Relaxed structures: Pmmn Cu3Sn(001) on Pm-3m CsPbCl3(100)

4 cells of Cu3Sn(001) on 3 of CsPbCl3(100), with [010] along [010]; the film is strained by +3.0% and −1.5% in the plane and −0.8% along its normal. The learned potential PET-MAD placed the film on the substrate, for up to three pairs of terminations. DFT then relaxed up to 6 Å on each side of the interface, with the rest of the substrate held and the rest of the film rigid, and the same atoms of each slab alone.

The strained slab of Pmmn Cu3Sn(001) alone (72 Cu and 24 Sn atoms), relaxed in r2SCAN+rVV10:
96
Lattice="5.6251 0 0 0 16.8754 0 0 0 25.92" pbc="T T F"
Sn 5.622 3.478 6.603
Sn 0.001 7.702 6.59
Sn 0 11.919 6.614
Sn 0.002 16.139 6.596
Cu 2.816 3.483 7.042
Cu 2.815 7.698 7.043
Cu 2.816 11.918 7.046
Cu 2.815 16.136 7.042
Cu 1.418 1.373 7.488
Cu 4.21 1.371 7.491
Cu 1.407 5.59 7.494
Cu 4.22 5.592 7.496
Cu 1.416 9.809 7.491
Cu 4.212 9.808 7.492
Cu 1.415 14.029 7.493
Cu 4.213 14.03 7.494
Cu 1.322 3.483 9.014
Cu 4.301 3.482 9.026
Cu 1.315 7.7 9.01
Cu 4.312 7.7 9.015
Cu 1.326 11.919 9.023
Cu 4.299 11.919 9.03
Cu 1.319 16.139 9.014
Cu 4.31 16.14 9.017
Cu 0.003 1.374 9.646
Cu 0.001 5.59 9.658
Cu 0.001 9.812 9.651
Cu 0.003 14.029 9.653
Sn 2.813 1.371 9.792
Sn 2.813 5.596 9.791
Sn 2.813 9.804 9.792
Sn 2.815 14.034 9.792
Sn 0.008 3.481 11.396
Sn 0.006 7.701 11.395
Sn 0.007 11.919 11.398
Sn 0.005 16.14 11.395
Cu 2.821 3.482 11.511
Cu 2.819 7.701 11.52
Cu 2.82 11.919 11.509
Cu 2.818 16.14 11.517
Cu 1.431 1.372 12.205
Cu 4.207 1.373 12.205
Cu 1.431 5.591 12.205
Cu 4.207 5.592 12.205
Cu 1.431 9.81 12.205
Cu 4.207 9.811 12.205
Cu 1.431 14.029 12.205
Cu 4.207 14.03 12.205
Cu 1.395 3.483 13.688
Cu 4.245 3.481 13.688
Cu 1.395 7.701 13.688
Cu 4.245 7.7 13.688
Cu 1.395 11.92 13.688
Cu 4.245 11.919 13.688
Cu 1.395 16.139 13.688
Cu 4.245 16.138 13.688
Cu 0.006 1.372 14.369
Cu 0.006 5.591 14.369
Cu 0.006 9.81 14.369
Cu 0.006 14.029 14.369
Sn 2.819 1.373 14.541
Sn 2.819 5.592 14.541
Sn 2.819 9.811 14.541
Sn 2.819 14.03 14.541
Sn 0.005 3.481 16.067
Sn 0.005 7.7 16.067
Sn 0.005 11.919 16.067
Sn 0.005 16.138 16.067
Cu 2.816 3.481 16.277
Cu 2.816 7.7 16.277
Cu 2.816 11.918 16.277
Cu 2.816 16.137 16.277
Cu 1.482 1.371 16.878
Cu 4.152 1.372 16.881
Cu 1.482 5.59 16.878
Cu 4.152 5.591 16.881
Cu 1.482 9.809 16.878
Cu 4.152 9.81 16.881
Cu 1.482 14.028 16.878
Cu 4.152 14.029 16.881
Cu 1.385 3.48 18.407
Cu 4.247 3.481 18.41
Cu 1.385 7.699 18.407
Cu 4.247 7.7 18.41
Cu 1.385 11.918 18.407
Cu 4.247 11.919 18.41
Cu 1.385 16.137 18.407
Cu 4.247 16.138 18.41
Cu 0.005 1.37 18.874
Cu 0.005 5.589 18.874
Cu 0.005 9.808 18.874
Cu 0.005 14.027 18.874
Sn 2.814 1.374 19.305
Sn 2.814 5.593 19.305
Sn 2.814 9.811 19.305
Sn 2.814 14.03 19.305

The interface (36 Cl, 12 Cs, 72 Cu, 12 Pb and 24 Sn atoms), relaxed in r2SCAN+rVV10:
156
Lattice="5.6251 0 0 0 16.8754 0 0 0 50.4" pbc="T T F"
Pb 2.801 2.806 7.657
Pb 2.801 8.431 7.657
Pb 2.801 14.056 7.657
Cl 5.622 2.8 8.051
Cl 2.805 5.62 8.051
Cl 5.622 8.426 8.051
Cl 2.805 11.245 8.051
Cl 5.622 14.051 8.051
Cl 2.805 16.87 8.051
Cl 2.81 2.803 10.332
Cl 2.81 8.428 10.332
Cl 2.81 14.053 10.332
Cs 5.623 5.618 10.379
Cs 5.623 11.243 10.379
Cs 5.623 16.868 10.379
Cl 2.813 0 13.203
Cl 0 2.813 13.203
Pb 2.813 2.813 13.203
Cl 2.813 5.625 13.203
Cl 0 8.438 13.203
Pb 2.813 8.438 13.203
Cl 2.813 11.25 13.203
Cl 0 14.063 13.203
Pb 2.813 14.063 13.203
Cs 0 0 16.016
Cl 2.813 2.813 16.016
Cs 0 5.625 16.016
Cl 2.813 8.438 16.016
Cs 0 11.25 16.016
Cl 2.813 14.063 16.016
Cl 2.813 0 18.829
Cl 0 2.813 18.829
Pb 2.813 2.813 18.829
Cl 2.813 5.625 18.829
Cl 0 8.438 18.829
Pb 2.813 8.438 18.829
Cl 2.813 11.25 18.829
Cl 0 14.063 18.829
Pb 2.813 14.063 18.829
Cs 0 0 21.641
Cl 2.813 2.813 21.641
Cs 0 5.625 21.641
Cl 2.813 8.438 21.641
Cs 0 11.25 21.641
Cl 2.813 14.063 21.641
Cl 2.781 5.654 24.116
Cl 2.786 11.237 24.103
Cl 5.591 2.816 24.437
Pb 2.782 8.447 24.425
Cl 5.596 8.446 24.398
Pb 2.776 2.885 24.516
Pb 2.776 14.007 24.522
Cl 5.589 14.1 24.454
Cl 2.75 0.01 24.755
Cs 5.556 0.053 26.919
Cs 5.573 5.791 26.971
Cs 5.568 11.094 26.982
Cl 2.761 3.553 27.242
Cl 2.753 8.456 27.291
Cl 2.758 13.306 27.25
Sn 2.71 0.037 29.928
Sn 2.709 4.223 30.12
Sn 2.708 8.474 30.108
Sn 2.708 12.726 30.116
Cu 5.52 0.037 30.527
Cu 5.521 4.235 30.524
Cu 5.521 8.475 30.487
Cu 5.521 12.713 30.523
Cu 1.281 6.357 30.9
Cu 4.135 6.357 30.9
Cu 1.283 10.593 30.899
Cu 4.133 10.593 30.899
Cu 1.305 2.132 30.956
Cu 4.111 2.132 30.957
Cu 1.306 14.817 30.955
Cu 4.11 14.816 30.956
Cu 1.441 0.037 32.428
Cu 3.974 0.037 32.43
Cu 1.367 4.247 32.523
Cu 4.046 4.247 32.52
Cu 1.37 8.475 32.503
Cu 4.043 8.475 32.5
Cu 1.367 12.702 32.522
Cu 4.046 12.702 32.519
Cu 2.707 2.153 33.138
Cu 2.707 6.362 33.094
Cu 2.707 10.587 33.095
Cu 2.707 14.797 33.138
Sn 5.52 2.112 33.246
Sn 5.519 6.363 33.226
Sn 5.519 10.587 33.225
Sn 5.52 14.837 33.245
Sn 2.707 0.037 34.84
Sn 2.708 4.255 34.864
Sn 2.708 8.475 34.853
Sn 2.708 12.694 34.863
Cu 5.52 0.037 35.002
Cu 5.52 4.253 34.99
Cu 5.52 8.475 34.994
Cu 5.52 12.696 34.991
Cu 1.282 2.147 35.658
Cu 4.132 2.146 35.658
Cu 1.282 6.366 35.658
Cu 4.132 6.365 35.658
Cu 1.282 10.585 35.658
Cu 4.132 10.584 35.658
Cu 1.282 14.804 35.658
Cu 4.132 14.803 35.658
Cu 1.321 0.036 37.141
Cu 4.096 0.037 37.142
Cu 1.321 4.255 37.141
Cu 4.096 4.256 37.142
Cu 1.321 8.474 37.141
Cu 4.096 8.475 37.142
Cu 1.321 12.692 37.141
Cu 4.096 12.694 37.142
Cu 2.707 2.146 37.822
Cu 2.707 6.365 37.822
Cu 2.707 10.584 37.822
Cu 2.707 14.803 37.822
Sn 5.52 2.147 37.994
Sn 5.52 6.365 37.994
Sn 5.52 10.584 37.994
Sn 5.52 14.803 37.994
Sn 2.706 0.036 39.52
Sn 2.706 4.255 39.52
Sn 2.706 8.474 39.52
Sn 2.706 12.693 39.52
Cu 5.517 0.036 39.73
Cu 5.517 4.255 39.73
Cu 5.517 8.473 39.73
Cu 5.517 12.692 39.73
Cu 1.227 2.146 40.334
Cu 4.183 2.145 40.332
Cu 1.227 6.365 40.334
Cu 4.183 6.364 40.332
Cu 1.227 10.584 40.334
Cu 4.183 10.583 40.332
Cu 1.227 14.803 40.334
Cu 4.183 14.801 40.332
Cu 1.323 0.036 41.863
Cu 4.086 0.035 41.86
Cu 1.323 4.255 41.863
Cu 4.086 4.254 41.86
Cu 1.323 8.474 41.863
Cu 4.086 8.473 41.86
Cu 1.323 12.692 41.863
Cu 4.086 12.691 41.86
Cu 2.706 2.144 42.328
Cu 2.706 6.363 42.328
Cu 2.706 10.582 42.328
Cu 2.706 14.8 42.328
Sn 5.515 2.147 42.758
Sn 5.515 6.366 42.758
Sn 5.515 10.585 42.758
Sn 5.515 14.804 42.758
